Relaxed structures from a DFT study of HCl adsorbed on Ni/Si-terminated NiSi(111) precovered with 3.5 Cl per nm²

They can include metastable forms and reference structures, such as a clean host or a free molecule. Learned potentials proposed many of the starting structures, and made any amorphous part.

A slab (Cl5HNi42Si48), relaxed in rev-vdW-DF2 with the first 51 atoms held:
96
Lattice="12.2077 0 0 -3.6401 9.4845 0 0 0 25" pbc="T T F"
Si 10.925 0.632 6
Si 5.643 3.794 6
Si 0.36 6.955 6
Ni 10.224 2.833 6.214
Ni 4.942 5.995 6.214
Ni -0.341 9.156 6.214
Si 5.426 0.475 6.349
Si 0.144 3.637 6.349
Si 7.069 6.798 6.349
Si 1.746 1.488 6.425
Si 8.671 4.65 6.425
Si 3.389 7.811 6.425
Ni 3.874 2.291 6.56
Ni -1.409 5.453 6.56
Ni 5.516 8.614 6.56
Si 8.455 1.331 6.774
Si 3.172 4.492 6.774
Si -2.11 7.654 6.774
Ni 6.365 2.25 7.511
Ni 1.083 5.412 7.511
Ni 8.008 8.573 7.511
Ni -0.119 1.743 7.78
Ni 6.806 4.905 7.78
Ni 1.523 8.066 7.78
Si 9.998 2.662 8.517
Si 4.716 5.824 8.517
Si -0.567 8.985 8.517
Ni 2.372 1.702 8.731
Ni 9.297 4.863 8.731
Ni 4.015 8.025 8.731
Si 6.102 0.357 8.942
Si 4.499 2.505 8.866
Si 0.82 3.518 8.942
Si -0.783 5.667 8.866
Si 7.745 6.68 8.942
Si 6.142 8.828 8.866
Ni 8.229 1.16 9.077
Ni 2.947 4.321 9.077
Ni -2.336 7.483 9.077
Si 0.603 0.2 9.291
Si 7.528 3.361 9.291
Si 2.246 6.522 9.291
Ni 10.721 1.119 10.028
Ni 5.438 4.28 10.028
Ni 0.156 7.441 10.028
Ni 4.236 0.612 10.296
Ni -1.046 3.773 10.296
Ni 5.879 6.934 10.296
Si 2.147 1.531 11.033
Si 9.072 4.692 11.033
Si 3.789 7.854 11.033
Ni 6.716 0.574 11.248
Ni 1.422 3.726 11.252
Ni 8.332 6.898 11.285
Si 8.863 1.373 11.43
Si 3.578 4.523 11.414
Si -1.706 7.675 11.413
Si 6.785 8.717 11.421
Si 5.172 2.386 11.462
Ni 7.318 3.152 11.543
Si -0.115 5.55 11.456
Ni -3.256 9.47 11.54
Ni 2.029 6.332 11.576
Si -0.315 2.209 11.845
Si 6.591 5.364 11.779
Si 1.345 8.545 11.762
Ni 4.462 6.316 12.608
Ni -0.768 9.466 12.562
Ni 3.282 2.619 12.822
Ni 9.733 3.092 12.759
Ni -2.022 5.791 12.809
Ni 4.93 8.979 12.837
Si 6.54 0.273 13.648
Si 1.277 3.497 13.631
Ni 7.411 8.799 13.607
Ni 5.747 2.54 13.675
Ni 0.449 5.704 13.67
Si 8.151 6.553 13.666
Si 0.956 0.009 13.858
Si 7.796 3.475 13.85
Ni 1.133 8.2 13.933
Si 4.158 4.37 14.008
Ni 6.307 5.108 13.965
Si 2.566 6.424 13.951
Si -1.06 7.547 13.998
Si 9.594 1.099 14.119
Ni -0.426 1.899 14.092
Si 4.176 0.976 14.242
Si -1.153 4.218 14.268
Si 5.769 7.358 14.257
Cl 8.84 1.298 16.098
Cl 3.655 0.998 16.271
Cl -1.739 4.558 16.303
Cl 5.299 7.27 16.293
Cl 0.029 1.776 16.577
H -0.737 2.823 16.862

A slab (Cl5HNi42Si48), relaxed in rev-vdW-DF2 with the first 51 atoms held:
96
Lattice="12.2077 0 0 -3.6401 9.4845 0 0 0 25" pbc="T T F"
Si 10.925 0.632 6
Si 5.643 3.794 6
Si 0.36 6.955 6
Ni 10.224 2.833 6.214
Ni 4.942 5.995 6.214
Ni -0.341 9.156 6.214
Si 5.426 0.475 6.349
Si 0.144 3.637 6.349
Si 7.069 6.798 6.349
Si 1.746 1.488 6.425
Si 8.671 4.65 6.425
Si 3.389 7.811 6.425
Ni 3.874 2.291 6.56
Ni -1.409 5.453 6.56
Ni 5.516 8.614 6.56
Si 8.455 1.331 6.774
Si 3.172 4.492 6.774
Si -2.11 7.654 6.774
Ni 6.365 2.25 7.511
Ni 1.083 5.412 7.511
Ni 8.008 8.573 7.511
Ni -0.119 1.743 7.78
Ni 6.806 4.905 7.78
Ni 1.523 8.066 7.78
Si 9.998 2.662 8.517
Si 4.716 5.824 8.517
Si -0.567 8.985 8.517
Ni 2.372 1.702 8.731
Ni 9.297 4.863 8.731
Ni 4.015 8.025 8.731
Si 6.102 0.357 8.942
Si 4.499 2.505 8.866
Si 0.82 3.518 8.942
Si -0.783 5.667 8.866
Si 7.745 6.68 8.942
Si 6.142 8.828 8.866
Ni 8.229 1.16 9.077
Ni 2.947 4.321 9.077
Ni -2.336 7.483 9.077
Si 0.603 0.2 9.291
Si 7.528 3.361 9.291
Si 2.246 6.522 9.291
Ni 10.721 1.119 10.028
Ni 5.438 4.28 10.028
Ni 0.156 7.441 10.028
Ni 4.236 0.612 10.296
Ni -1.046 3.773 10.296
Ni 5.879 6.934 10.296
Si 2.147 1.531 11.033
Si 9.072 4.692 11.033
Si 3.789 7.854 11.033
Ni 8.353 6.895 11.25
Ni 6.695 0.572 11.285
Ni 1.429 3.731 11.252
Si 8.858 1.349 11.426
Si 5.154 2.391 11.432
Si 3.577 4.522 11.426
Si -1.701 7.68 11.418
Si -0.108 5.547 11.465
Ni 2.04 6.311 11.544
Si 6.812 8.711 11.461
Ni 0.391 0.006 11.572
Ni 7.316 3.163 11.569
Si -0.308 2.218 11.765
Si 6.621 5.382 11.762
Si 1.312 8.526 11.777
Ni 9.783 3.139 12.59
Ni -0.817 9.473 12.61
Ni 4.453 6.248 12.733
Ni 3.288 2.645 12.841
Ni -1.996 5.772 12.826
Ni 4.917 8.926 12.829
Ni 5.774 2.469 13.624
Si 8.193 6.6 13.649
Si 6.523 0.225 13.669
Si 1.261 3.426 13.653
Ni 0.477 5.691 13.677
Ni 7.384 8.841 13.668
Si 0.924 0.09 13.945
Ni -0.51 1.867 13.934
Si 7.878 3.171 13.945
Ni 6.477 4.996 13.929
Si 2.531 6.618 13.852
Si 9.504 1.201 14.002
Si -1.111 7.522 14.001
Ni 1.04 8.255 13.96
Si 4.311 4.251 14.111
Si -1.101 4.133 14.25
Si 4.138 1.021 14.257
Si 5.83 7.292 14.273
Cl 3.668 4.422 16.146
Cl 3.667 0.915 16.289
Cl -1.59 4.154 16.281
Cl 5.422 7.455 16.308
H 5.799 4.078 17.092
Cl 7.072 3.969 17.36

A slab (Cl5HNi42Si48), relaxed in rev-vdW-DF2 with the first 51 atoms held:
96
Lattice="12.2077 0 0 -3.6401 9.4845 0 0 0 25" pbc="T T F"
Si 10.925 0.632 6
Si 5.643 3.794 6
Si 0.36 6.955 6
Ni 10.224 2.833 6.214
Ni 4.942 5.995 6.214
Ni -0.341 9.156 6.214
Si 5.426 0.475 6.349
Si 0.144 3.637 6.349
Si 7.069 6.798 6.349
Si 1.746 1.488 6.425
Si 8.671 4.65 6.425
Si 3.389 7.811 6.425
Ni 3.874 2.291 6.56
Ni -1.409 5.453 6.56
Ni 5.516 8.614 6.56
Si 8.455 1.331 6.774
Si 3.172 4.492 6.774
Si -2.11 7.654 6.774
Ni 6.365 2.25 7.511
Ni 1.083 5.412 7.511
Ni 8.008 8.573 7.511
Ni -0.119 1.743 7.78
Ni 6.806 4.905 7.78
Ni 1.523 8.066 7.78
Si 9.998 2.662 8.517
Si 4.716 5.824 8.517
Si -0.567 8.985 8.517
Ni 2.372 1.702 8.731
Ni 9.297 4.863 8.731
Ni 4.015 8.025 8.731
Si 6.102 0.357 8.942
Si 4.499 2.505 8.866
Si 0.82 3.518 8.942
Si -0.783 5.667 8.866
Si 7.745 6.68 8.942
Si 6.142 8.828 8.866
Ni 8.229 1.16 9.077
Ni 2.947 4.321 9.077
Ni -2.336 7.483 9.077
Si 0.603 0.2 9.291
Si 7.528 3.361 9.291
Si 2.246 6.522 9.291
Ni 10.721 1.119 10.028
Ni 5.438 4.28 10.028
Ni 0.156 7.441 10.028
Ni 4.236 0.612 10.296
Ni -1.046 3.773 10.296
Ni 5.879 6.934 10.296
Si 2.147 1.531 11.033
Si 9.072 4.692 11.033
Si 3.789 7.854 11.033
Ni 8.354 6.895 11.246
Ni 6.694 0.568 11.285
Ni 1.429 3.731 11.252
Si 8.856 1.346 11.425
Si 5.155 2.391 11.434
Si 3.578 4.52 11.427
Si -1.701 7.68 11.415
Si -0.105 5.547 11.464
Ni 2.042 6.311 11.546
Si 6.809 8.712 11.466
Ni 0.389 0.005 11.571
Ni 7.316 3.166 11.572
Si -0.308 2.217 11.765
Si 6.62 5.381 11.754
Si 1.313 8.526 11.779
Ni 9.784 3.139 12.587
Ni -0.817 9.472 12.607
Ni 4.451 6.244 12.738
Ni 3.287 2.646 12.838
Ni -1.993 5.77 12.822
Ni 4.913 8.926 12.846
Ni 5.769 2.471 13.627
Si 8.202 6.596 13.643
Si 6.523 0.233 13.689
Si 1.26 3.424 13.655
Ni 0.477 5.691 13.678
Ni 7.386 8.843 13.672
Si 0.926 0.094 13.943
Ni -0.511 1.867 13.935
Si 7.875 3.164 13.949
Ni 6.48 4.987 13.915
Si 2.529 6.624 13.857
Si 9.503 1.206 13.997
Si -1.111 7.522 13.998
Ni 1.038 8.259 13.964
Si 4.312 4.247 14.125
Si -1.103 4.133 14.249
Si 4.129 1.024 14.26
Si 5.854 7.274 14.254
Cl 3.666 4.43 16.127
Cl 3.607 0.922 16.277
Cl 10.583 4.152 16.274
Cl 5.554 7.327 16.344
H 4.384 9.181 16.879
Cl 7.268 0.751 17.034

A slab (Cl5HNi42Si48), relaxed in rev-vdW-DF2 with the first 51 atoms held:
96
Lattice="12.2077 0 0 -3.6401 9.4845 0 0 0 25" pbc="T T F"
Si 10.925 0.632 6
Si 5.643 3.794 6
Si 0.36 6.955 6
Ni 10.224 2.833 6.214
Ni 4.942 5.995 6.214
Ni -0.341 9.156 6.214
Si 5.426 0.475 6.349
Si 0.144 3.637 6.349
Si 7.069 6.798 6.349
Si 1.746 1.488 6.425
Si 8.671 4.65 6.425
Si 3.389 7.811 6.425
Ni 3.874 2.291 6.56
Ni -1.409 5.453 6.56
Ni 5.516 8.614 6.56
Si 8.455 1.331 6.774
Si 3.172 4.492 6.774
Si -2.11 7.654 6.774
Ni 6.365 2.25 7.511
Ni 1.083 5.412 7.511
Ni 8.008 8.573 7.511
Ni -0.119 1.743 7.78
Ni 6.806 4.905 7.78
Ni 1.523 8.066 7.78
Si 9.998 2.662 8.517
Si 4.716 5.824 8.517
Si -0.567 8.985 8.517
Ni 2.372 1.702 8.731
Ni 9.297 4.863 8.731
Ni 4.015 8.025 8.731
Si 6.102 0.357 8.942
Si 4.499 2.505 8.866
Si 0.82 3.518 8.942
Si -0.783 5.667 8.866
Si 7.745 6.68 8.942
Si 6.142 8.828 8.866
Ni 8.229 1.16 9.077
Ni 2.947 4.321 9.077
Ni -2.336 7.483 9.077
Si 0.603 0.2 9.291
Si 7.528 3.361 9.291
Si 2.246 6.522 9.291
Ni 10.721 1.119 10.028
Ni 5.438 4.28 10.028
Ni 0.156 7.441 10.028
Ni 4.236 0.612 10.296
Ni -1.046 3.773 10.296
Ni 5.879 6.934 10.296
Si 2.147 1.531 11.033
Si 9.072 4.692 11.033
Si 3.789 7.854 11.033
Ni 8.354 6.895 11.246
Ni 6.694 0.568 11.286
Ni 1.429 3.731 11.252
Si 8.856 1.346 11.425
Si 5.155 2.391 11.434
Si 3.578 4.52 11.427
Si -1.701 7.68 11.415
Si -0.105 5.547 11.464
Ni 2.043 6.311 11.547
Si 6.809 8.712 11.466
Ni 0.389 0.005 11.571
Ni 7.316 3.165 11.573
Si -0.308 2.217 11.765
Si 6.62 5.381 11.753
Si 1.313 8.525 11.779
Ni 9.783 3.139 12.587
Ni -0.817 9.471 12.606
Ni 4.451 6.243 12.738
Ni 3.287 2.646 12.838
Ni -1.993 5.77 12.822
Ni 4.912 8.925 12.847
Ni 5.768 2.47 13.627
Si 8.203 6.596 13.642
Si 6.522 0.233 13.691
Si 1.26 3.423 13.655
Ni 0.477 5.69 13.678
Ni 7.386 8.842 13.671
Si 0.926 0.094 13.942
Ni -0.512 1.867 13.935
Si 7.874 3.162 13.95
Ni 6.481 4.986 13.914
Si 2.529 6.624 13.857
Si 9.503 1.206 13.998
Si -1.111 7.521 13.998
Ni 1.038 8.259 13.964
Si 4.312 4.247 14.124
Si -1.104 4.133 14.249
Si 4.127 1.024 14.26
Si 5.855 7.272 14.253
Cl 3.666 4.432 16.127
Cl 3.596 0.926 16.275
Cl 10.582 4.152 16.273
Cl 5.563 7.324 16.345
H 4.359 9.152 16.873
Cl 7.216 0.704 17.025

A slab (Cl5HNi42Si48), relaxed in rev-vdW-DF2 with the first 51 atoms held:
96
Lattice="12.2077 0 0 -3.6401 9.4845 0 0 0 25" pbc="T T F"
Si 10.925 0.632 6
Si 5.643 3.794 6
Si 0.36 6.955 6
Ni 10.224 2.833 6.214
Ni 4.942 5.995 6.214
Ni -0.341 9.156 6.214
Si 5.426 0.475 6.349
Si 0.144 3.637 6.349
Si 7.069 6.798 6.349
Si 1.746 1.488 6.425
Si 8.671 4.65 6.425
Si 3.389 7.811 6.425
Ni 3.874 2.291 6.56
Ni -1.409 5.453 6.56
Ni 5.516 8.614 6.56
Si 8.455 1.331 6.774
Si 3.172 4.492 6.774
Si -2.11 7.654 6.774
Ni 6.365 2.25 7.511
Ni 1.083 5.412 7.511
Ni 8.008 8.573 7.511
Ni -0.119 1.743 7.78
Ni 6.806 4.905 7.78
Ni 1.523 8.066 7.78
Si 9.998 2.662 8.517
Si 4.716 5.824 8.517
Si -0.567 8.985 8.517
Ni 2.372 1.702 8.731
Ni 9.297 4.863 8.731
Ni 4.015 8.025 8.731
Si 6.102 0.357 8.942
Si 4.499 2.505 8.866
Si 0.82 3.518 8.942
Si -0.783 5.667 8.866
Si 7.745 6.68 8.942
Si 6.142 8.828 8.866
Ni 8.229 1.16 9.077
Ni 2.947 4.321 9.077
Ni -2.336 7.483 9.077
Si 0.603 0.2 9.291
Si 7.528 3.361 9.291
Si 2.246 6.522 9.291
Ni 10.721 1.119 10.028
Ni 5.438 4.28 10.028
Ni 0.156 7.441 10.028
Ni 4.236 0.612 10.296
Ni -1.046 3.773 10.296
Ni 5.879 6.934 10.296
Si 2.147 1.531 11.033
Si 9.072 4.692 11.033
Si 3.789 7.854 11.033
Ni 8.35 6.9 11.249
Ni 6.7 0.573 11.277
Ni 1.421 3.725 11.261
Si 8.858 1.367 11.421
Si 5.154 2.392 11.44
Si 3.575 4.523 11.426
Si -1.697 7.685 11.405
Si 6.802 8.714 11.437
Si -0.105 5.548 11.454
Ni 2.041 6.313 11.548
Ni -3.252 9.475 11.539
Ni 7.313 3.17 11.578
Si -0.318 2.208 11.844
Si 6.617 5.382 11.759
Si 1.32 8.53 11.774
Ni 9.778 3.153 12.626
Ni -0.804 9.478 12.586
Ni 4.452 6.252 12.735
Ni 3.285 2.654 12.844
Ni -2.002 5.796 12.798
Ni 4.916 8.925 12.822
Ni 5.764 2.482 13.639
Si 1.267 3.467 13.649
Si 8.187 6.597 13.642
Ni 7.387 8.837 13.628
Si 6.523 0.242 13.661
Ni 0.485 5.716 13.667
Si 0.922 0.099 13.864
Ni 6.462 5.008 13.924
Si 2.541 6.651 13.852
Si 9.496 1.195 13.965
Si 7.86 3.197 13.963
Si -1.107 7.539 13.991
Ni 1.04 8.273 13.962
Ni -0.51 1.927 14.092
Si 4.301 4.261 14.131
Si -1.139 4.227 14.249
Si 4.126 1.03 14.258
Si 5.834 7.296 14.27
Cl 3.65 4.46 16.134
Cl 3.622 0.926 16.285
Cl 10.417 4.57 16.276
Cl 5.449 7.482 16.311
Cl -0.307 1.657 16.664
H -0.901 2.823 16.897
